Relaxed surfaces of TePoBe2 (I-42d)

Miller indices refer to the conventional cell with roughly a = 5.7 Å, c = 11.5 Å. A slab's termination, or an adsorbate's site, needn't be the most stable one. Unless it was free, the lattice is the bulk crystal's, which may come from another functional.

A (110) slab (12 Be, 6 Po and 6 Te atoms), relaxed in r2SCAN+rVV10:
24
Lattice="7.0268 0 0 -2.3372 6.6268 0 0 0 24.5501" pbc="T T F"
Po -2.303 6.591 6.981
Te 2.356 3.315 7.063
Be 0.297 2.312 7.673
Be 2.579 5.596 7.712
Be 3.414 2.499 9.11
Te 3.438 0.055 9.231
Be -1.23 5.905 9.191
Po 5.78 3.369 9.258
Te 6.967 0.045 11.225
Po 2.286 3.353 11.242
Be 2.31 5.888 11.227
Be -0.095 2.492 11.346
Be -1.263 5.805 13.204
Po 3.455 0.04 13.308
Be 3.478 2.574 13.323
Te 5.798 3.358 13.325
Po 6.949 0.055 15.292
Te 2.269 3.369 15.319
Be -0.061 2.592 15.36
Be 2.246 5.812 15.44
Be 3.748 2.283 16.838
Be -0.872 5.625 16.877
Te 3.524 0.002 17.487
Po -1.135 3.278 17.569

A (102) slab (24 Be, 12 Po and 12 Te atoms), relaxed in r2SCAN+rVV10:
48
Lattice="5.7405 0 0 0 16.23 0 0 0 24.5459" pbc="T T F"
Po 2.914 2.023 6.977
Po 2.894 14.182 6.99
Te 2.896 6.109 7.066
Te 2.878 10.152 7.08
Be 1.715 -0.001 7.704
Be 1.775 4.102 7.653
Be 1.802 8.12 7.685
Be 1.742 12.133 7.736
Be 4.208 10.204 9.129
Be 4.266 14.193 9.141
Be 4.201 1.967 9.18
Po 5.642 4.052 9.232
Be 4.146 6.095 9.168
Po 5.645 8.126 9.245
Te 5.646 16.219 9.245
Te 5.649 12.178 9.258
Be 1.349 0.045 11.237
Te 2.794 2.022 11.214
Te 2.797 6.084 11.237
Po 2.796 14.2 11.23
Be 1.428 4.052 11.265
Be 1.36 8.067 11.333
Po 2.799 10.147 11.255
Be 1.282 12.175 11.303
Be 4.152 2.021 13.243
Be 4.23 6.13 13.213
Po 5.67 4.049 13.291
Te 5.668 8.112 13.309
Be 4.298 10.144 13.281
Te 5.665 12.174 13.332
Be 4.219 14.151 13.309
Po 5.666 16.226 13.316
Te 2.778 2.018 15.288
Po 2.775 6.07 15.301
Po 2.772 10.145 15.314
Te 2.775 14.207 15.301
Be 1.396 0.003 15.405
Be 1.338 3.992 15.417
Be 1.275 8.101 15.378
Be 1.331 12.229 15.366
Be 4.612 2.063 16.81
Be 4.585 14.197 16.842
Be 4.672 6.076 16.861
Be 4.645 10.094 16.893
Te 0.007 4.044 17.466
Te 0.026 8.088 17.479
Po 0.024 0.014 17.556
Po 0.044 12.173 17.569

A (110) slab (20 Be, 10 Po and 10 Te atoms), relaxed in r2SCAN+rVV10 with the first 16 atoms held:
40
Lattice="7.0268 0 0 -2.3372 6.6268 0 0 0 32.6684" pbc="T T F"
Be -1.196 5.757 13.239
Po 3.513 0 13.29
Be 3.545 2.527 13.341
Te -1.169 3.313 13.29
Po 0 0 15.319
Be 0.031 2.527 15.268
Te 2.345 3.313 15.319
Be 2.317 5.757 15.371
Te 3.513 0 17.349
Be 3.486 2.443 17.298
Po -1.169 3.313 17.349
Be -1.137 5.84 17.4
Be 2.376 5.84 19.327
Te 0 0 19.379
Be -0.028 2.443 19.43
Po 2.345 3.313 19.379
Po -2.237 6.542 6.988
Te 2.424 3.267 7.063
Be 0.363 2.266 7.663
Be 2.642 5.549 7.705
Be 3.478 2.452 9.115
Te 3.503 0.008 9.228
Po 5.845 3.322 9.247
Be -1.166 5.858 9.201
Po 2.353 3.306 11.249
Be 2.377 5.837 11.219
Te -2.33 6.622 11.241
Be -0.025 2.442 11.324
Be -1.193 5.756 21.344
Be 3.546 2.524 21.449
Te -1.162 3.309 21.428
Po 1.185 6.619 21.42
Po 7.014 0.009 23.422
Te 2.335 3.321 23.44
Be 0.003 2.544 23.468
Be 2.31 5.765 23.553
Be 3.811 2.235 24.964
Be -0.805 5.58 25.005
Te 1.256 6.58 25.606
Po -1.068 3.229 25.681
